Relaxed point defects in Ag2HgSnTeSe3 (P1)

Each is one defect in a periodic cell, named by the atoms that it adds and removes. Nearby atoms may have rearranged, and its site needn't be the most stable one. Unless it was free, the lattice is the bulk crystal's, which may come from another functional.

One Ag vacancy (Ag15Hg8Se24Sn8Te8), relaxed in r2SCAN+rVV10:
63
Lattice="-0.0203 12.6367 0.0705 -6.0909 -0.0592 -11.8604 -12.0641 -18.9339 -0.1495" pbc="T T T"
Hg -15.085 -9.601 -11.849
Hg -15.1 -3.267 -11.828
Hg -8.927 -3.423 -11.679
Hg -9.166 3.069 -11.698
Te -13.542 -7.779 -10.453
Te -13.586 -1.368 -10.529
Te -7.531 -1.381 -10.467
Se -16.743 -17.328 -10.378
Te -7.554 4.888 -10.407
Se -16.732 -11.039 -10.345
Se -10.707 -4.776 -10.282
Se -10.78 1.563 -10.252
Sn -15.249 -12.578 -8.917
Sn -15.267 -6.253 -8.932
Ag -12.302 -3.133 -8.871
Sn -9.247 -6.319 -8.831
Sn -9.248 0.056 -8.834
Ag -12.185 -9.413 -8.676
Ag -6.337 3.073 -8.699
Ag -6.24 9.493 -8.735
Se -13.699 -4.858 -7.458
Se -10.626 -1.605 -7.457
Se -13.662 -11.226 -7.428
Se -7.667 -4.85 -7.437
Se -4.629 4.735 -7.414
Se -10.394 -8.018 -7.315
Se -7.974 1.615 -7.26
Se -4.61 11.1 -7.347
Ag -14.979 -15.631 -6.227
Ag -14.849 -9.26 -6.225
Ag -8.891 -3.004 -6.051
Hg -12.114 -6.52 -6.005
Hg -6.179 0.124 -6.03
Hg -11.897 -12.685 -5.759
Hg -6.208 6.182 -5.707
Te -10.409 -10.607 -4.812
Se -7.768 -8.173 -4.629
Te -10.579 -4.649 -4.565
Se -13.662 -14.171 -4.495
Te -4.561 8.064 -4.548
Se -7.637 -1.474 -4.37
Te -4.485 1.674 -4.448
Se -13.74 -7.827 -4.342
Sn -12.201 -15.722 -3.068
Sn -12.174 -9.4 -3.053
Ag -9.12 -6.51 -3.091
Sn -6.212 -3.084 -2.993
Ag -9.361 0.142 -3.042
Sn -6.21 3.253 -2.971
Ag -3.23 6.322 -2.896
Ag -3.302 -0.066 -2.682
Se -7.644 -4.753 -1.659
Se -10.605 -14.297 -1.648
Se -7.583 1.591 -1.574
Se -10.657 -7.995 -1.516
Se -1.575 1.636 -1.497
Se -4.674 4.657 -1.467
Se -1.497 7.861 -1.525
Se -4.635 -1.871 -1.373
Ag -11.802 -12.446 -0.293
Ag -5.898 -6.074 -0.25
Ag -11.844 -6.035 -0.307
Ag -5.725 0.224 -0.339
